Relaxed structures from a DFT study of GaAs (F-43m); in tension along [210]

They can include metastable forms, forms that only their symmetry keeps from distorting, and reference structures, such as a clean host or a free molecule. Many lattices were held, and may come from another functional.

The crystal (GaAs), relaxed in r2SCAN with its tensile strain held at 1% and its other strains free:
{"group": "C2", "cell": {"a": 5.668, "b": 5.649, "c": 4.012, "beta": 134.53}, "sites": [["As", "2b", 0, 0.7495, 0.5], ["Ga", "2a", 0, 0.0005, 0]]}

The crystal (GaAs), relaxed in r2SCAN with its tensile strain held at 2.5% and its other strains free:
{"group": "C2", "cell": {"a": 5.669, "b": 5.618, "c": 4.017, "beta": 133.83}, "sites": [["As", "2a", 0, 0.7488, 0], ["Ga", "2b", 0, 0.0012, 0.5]]}

The crystal (GaAs), relaxed in r2SCAN with its tensile strain held at 5% and its other strains free:
{"group": "C2", "cell": {"a": 5.68, "b": 5.566, "c": 4.025, "beta": 132.74}, "sites": [["As", "2b", 0, 0.7478, 0.5], ["Ga", "2a", 0, 0.0022, 0]]}

The crystal (GaAs), relaxed in r2SCAN with its tensile strain held at 7.5% and its other strains free:
{"group": "C2", "cell": {"a": 5.697, "b": 5.513, "c": 4.03, "beta": 131.65}, "sites": [["As", "2b", 0, 0.7465, 0.5], ["Ga", "2a", 0, 0.0035, 0]]}

The crystal (GaAs), relaxed in r2SCAN with its tensile strain held at 10% and its other strains free:
{"group": "C2", "cell": {"a": 5.733, "b": 5.455, "c": 4.037, "beta": 130.68}, "sites": [["As", "2b", 0, 0.7454, 0.5], ["Ga", "2a", 0, 0.0046, 0]]}

The crystal (GaAs), relaxed in r2SCAN with its tensile strain held at 12.5% and its other strains free:
{"group": "C2", "cell": {"a": 5.775, "b": 5.398, "c": 4.042, "beta": 129.73}, "sites": [["As", "2a", 0, 0.7442, 0], ["Ga", "2b", 0, 0.0058, 0.5]]}

The crystal (GaAs), relaxed in r2SCAN with its tensile strain held at 15% and its other strains free:
{"group": "C2", "cell": {"a": 5.828, "b": 5.33, "c": 4.052, "beta": 128.89}, "sites": [["As", "2b", 0, 0.7433, 0.5], ["Ga", "2a", 0, 0.0067, 0]]}

The crystal (GaAs), relaxed in r2SCAN with its tensile strain held at 17.5% and its other strains free:
{"group": "C2", "cell": {"a": 5.891, "b": 5.265, "c": 4.052, "beta": 128.05}, "sites": [["As", "2a", 0, 0.7419, 0], ["Ga", "2b", 0, 0.0081, 0.5]]}

The crystal (GaAs), relaxed in r2SCAN with its tensile strain held at 20% and its other strains free:
{"group": "C2", "cell": {"a": 5.954, "b": 5.186, "c": 4.063, "beta": 127.29}, "sites": [["As", "2a", 0, 0.7409, 0], ["Ga", "2b", 0, 0.0091, 0.5]]}

The crystal (GaAs), relaxed in r2SCAN with its tensile strain held at 22.5% and its other strains free:
{"group": "C2", "cell": {"a": 6.025, "b": 5.108, "c": 4.06, "beta": 126.51}, "sites": [["As", "2b", 0, 0.7392, 0.5], ["Ga", "2a", 0, 0.0108, 0]]}

The crystal (GaAs), relaxed in r2SCAN with its tensile strain held at 27.5% and its other strains free:
{"group": "C2", "cell": {"a": 6.189, "b": 4.888, "c": 4.064, "beta": 125.17}, "sites": [["As", "2a", 0, 0.7348, 0], ["Ga", "2b", 0, 0.0152, 0.5]]}

The crystal (GaAs), relaxed in r2SCAN with its tensile strain held at 30% and its other strains free:
{"group": "C2", "cell": {"a": 6.268, "b": 4.736, "c": 4.058, "beta": 124.46}, "sites": [["As", "2a", 0, 0.73, 0], ["Ga", "2b", 0, 0.02, 0.5]]}

The crystal (GaAs), relaxed in r2SCAN with its tensile strain held at 25% and its other strains free:
{"group": "C2", "cell": {"a": 6.106, "b": 4.99, "c": 4.065, "beta": 125.84}, "sites": [["As", "2b", 0, 0.7368, 0.5], ["Ga", "2a", 0, 0.0132, 0]]}

The crystal (GaAs), relaxed in PBEsol with its tensile strain held at 1% and its other strains free:
{"group": "C2", "cell": {"a": 5.66, "b": 5.64, "c": 4.007, "beta": 134.53}, "sites": [["As", "2a", 0, 0.7495, 0], ["Ga", "2b", 0, 0.0005, 0.5]]}

The crystal (GaAs), relaxed in PBEsol with its tensile strain held at 2.5% and its other strains free:
{"group": "C2", "cell": {"a": 5.661, "b": 5.607, "c": 4.01, "beta": 133.84}, "sites": [["As", "2a", 0, 0.7487, 0], ["Ga", "2b", 0, 0.0013, 0.5]]}

The crystal (GaAs), relaxed in PBEsol with its tensile strain held at 5% and its other strains free:
{"group": "C2", "cell": {"a": 5.668, "b": 5.552, "c": 4.017, "beta": 132.71}, "sites": [["As", "2b", 0, 0.7475, 0.5], ["Ga", "2a", 0, 0.0025, 0]]}

The crystal (GaAs), relaxed in PBEsol with its tensile strain held at 7.5% and its other strains free:
{"group": "C2", "cell": {"a": 5.69, "b": 5.497, "c": 4.023, "beta": 131.66}, "sites": [["As", "2a", 0, 0.7462, 0], ["Ga", "2b", 0, 0.0038, 0.5]]}

The crystal (GaAs), relaxed in PBEsol with its tensile strain held at 10% and its other strains free:
{"group": "C2", "cell": {"a": 5.72, "b": 5.435, "c": 4.031, "beta": 130.65}, "sites": [["As", "2b", 0, 0.745, 0.5], ["Ga", "2a", 0, 0.005, 0]]}

The crystal (GaAs), relaxed in PBEsol with its tensile strain held at 12.5% and its other strains free:
{"group": "C2", "cell": {"a": 5.765, "b": 5.369, "c": 4.036, "beta": 129.73}, "sites": [["As", "2b", 0, 0.7436, 0.5], ["Ga", "2a", 0, 0.0064, 0]]}

The crystal (GaAs), relaxed in PBEsol with its tensile strain held at 15% and its other strains free:
{"group": "C2", "cell": {"a": 5.815, "b": 5.295, "c": 4.044, "beta": 128.85}, "sites": [["As", "2b", 0, 0.7422, 0.5], ["Ga", "2a", 0, 0.0078, 0]]}

The crystal (GaAs), relaxed in PBEsol with its tensile strain held at 17.5% and its other strains free:
{"group": "C2", "cell": {"a": 5.877, "b": 5.214, "c": 4.05, "beta": 128.04}, "sites": [["As", "2b", 0, 0.7406, 0.5], ["Ga", "2a", 0, 0.0094, 0]]}

The crystal (GaAs), relaxed in PBEsol with its tensile strain held at 25% and its other strains free:
{"group": "C2", "cell": {"a": 6.143, "b": 4.692, "c": 4.051, "beta": 126.09}, "sites": [["As", "2b", 0, 0.727, 0.5], ["Ga", "2a", 0, 0.023, 0]]}

The crystal (GaAs), relaxed in PBEsol with its tensile strain held at 20% and its other strains free:
{"group": "C2", "cell": {"a": 5.947, "b": 5.091, "c": 4.054, "beta": 127.28}, "sites": [["As", "2a", 0, 0.7378, 0], ["Ga", "2b", 0, 0.0122, 0.5]]}

The crystal (GaAs), relaxed in PBEsol with its tensile strain held at 21% and its other strains free:
{"group": "C2", "cell": {"a": 5.982, "b": 5.029, "c": 4.056, "beta": 127.02}, "sites": [["As", "2a", 0, 0.7365, 0], ["Ga", "2b", 0, 0.0135, 0.5]]}

The crystal (GaAs), relaxed in PBEsol with its tensile strain held at 23.75% and its other strains free:
{"group": "C2", "cell": {"a": 6.083, "b": 4.836, "c": 4.056, "beta": 126.33}, "sites": [["As", "2b", 0, 0.7316, 0.5], ["Ga", "2a", 0, 0.0184, 0]]}

The crystal (GaAs), relaxed in PBEsol with its tensile strain held at 22.5% and its other strains free:
{"group": "C2", "cell": {"a": 6.035, "b": 4.929, "c": 4.057, "beta": 126.63}, "sites": [["As", "2b", 0, 0.734, 0.5], ["Ga", "2a", 0, 0.016, 0]]}

The crystal (GaAs), relaxed in RPBE with its tensile strain held at 1% and its other strains free:
{"group": "C2", "cell": {"a": 5.804, "b": 5.785, "c": 4.108, "beta": 134.53}, "sites": [["As", "2b", 0, 0.7496, 0.5], ["Ga", "2a", 0, 0.0004, 0]]}

The crystal (GaAs), relaxed in RPBE with its tensile strain held at 2.5% and its other strains free:
{"group": "C2", "cell": {"a": 5.808, "b": 5.757, "c": 4.112, "beta": 133.85}, "sites": [["As", "2b", 0, 0.7489, 0.5], ["Ga", "2a", 0, 0.0011, 0]]}

The crystal (GaAs), relaxed in RPBE with its tensile strain held at 5% and its other strains free:
{"group": "C2", "cell": {"a": 5.819, "b": 5.709, "c": 4.12, "beta": 132.75}, "sites": [["As", "2b", 0, 0.7479, 0.5], ["Ga", "2a", 0, 0.0021, 0]]}

The crystal (GaAs), relaxed in RPBE with its tensile strain held at 7.5% and its other strains free:
{"group": "C2", "cell": {"a": 5.84, "b": 5.66, "c": 4.127, "beta": 131.69}, "sites": [["As", "2b", 0, 0.7469, 0.5], ["Ga", "2a", 0, 0.0031, 0]]}

The crystal (GaAs), relaxed in RPBE with its tensile strain held at 10% and its other strains free:
{"group": "C2", "cell": {"a": 5.872, "b": 5.61, "c": 4.133, "beta": 130.69}, "sites": [["As", "2b", 0, 0.746, 0.5], ["Ga", "2a", 0, 0.004, 0]]}

The crystal (GaAs), relaxed in RPBE with its tensile strain held at 12.5% and its other strains free:
{"group": "C2", "cell": {"a": 5.915, "b": 5.557, "c": 4.14, "beta": 129.75}, "sites": [["As", "2b", 0, 0.7451, 0.5], ["Ga", "2a", 0, 0.0049, 0]]}

The crystal (GaAs), relaxed in RPBE with its tensile strain held at 15% and its other strains free:
{"group": "C2", "cell": {"a": 5.962, "b": 5.502, "c": 4.145, "beta": 128.84}, "sites": [["As", "2b", 0, 0.7441, 0.5], ["Ga", "2a", 0, 0.0059, 0]]}

The crystal (GaAs), relaxed in RPBE with its tensile strain held at 17.5% and its other strains free:
{"group": "C2", "cell": {"a": 6.019, "b": 5.444, "c": 4.149, "beta": 127.98}, "sites": [["As", "2b", 0, 0.7431, 0.5], ["Ga", "2a", 0, 0.0069, 0]]}

The crystal (GaAs), relaxed in RPBE with its tensile strain held at 20% and its other strains free:
{"group": "C2", "cell": {"a": 6.077, "b": 5.379, "c": 4.152, "beta": 127.13}, "sites": [["As", "2b", 0, 0.742, 0.5], ["Ga", "2a", 0, 0.008, 0]]}

The crystal (GaAs), relaxed in RPBE with its tensile strain held at 22.5% and its other strains free:
{"group": "C2", "cell": {"a": 6.142, "b": 5.304, "c": 4.155, "beta": 126.33}, "sites": [["As", "2a", 0, 0.7408, 0], ["Ga", "2b", 0, 0.0092, 0.5]]}

The crystal (GaAs), relaxed in RPBE with its tensile strain held at 27.5% and its other strains free:
{"group": "C2", "cell": {"a": 6.3, "b": 5.135, "c": 4.159, "beta": 124.93}, "sites": [["As", "2a", 0, 0.7382, 0], ["Ga", "2b", 0, 0.0118, 0.5]]}

The crystal (GaAs), relaxed in RPBE with its tensile strain held at 30% and its other strains free:
{"group": "C2", "cell": {"a": 6.375, "b": 5.039, "c": 4.157, "beta": 124.2}, "sites": [["As", "2a", 0, 0.7365, 0], ["Ga", "2b", 0, 0.0135, 0.5]]}

The crystal (GaAs), relaxed in RPBE with its tensile strain held at 32.5% and its other strains free:
{"group": "C2", "cell": {"a": 6.461, "b": 4.842, "c": 4.15, "beta": 123.53}, "sites": [["As", "2b", 0, 0.7303, 0.5], ["Ga", "2a", 0, 0.0197, 0]]}

The crystal (GaAs), relaxed in RPBE with its tensile strain held at 25% and its other strains free:
{"group": "C2", "cell": {"a": 6.218, "b": 5.224, "c": 4.157, "beta": 125.61}, "sites": [["As", "2b", 0, 0.7395, 0.5], ["Ga", "2a", 0, 0.0105, 0]]}
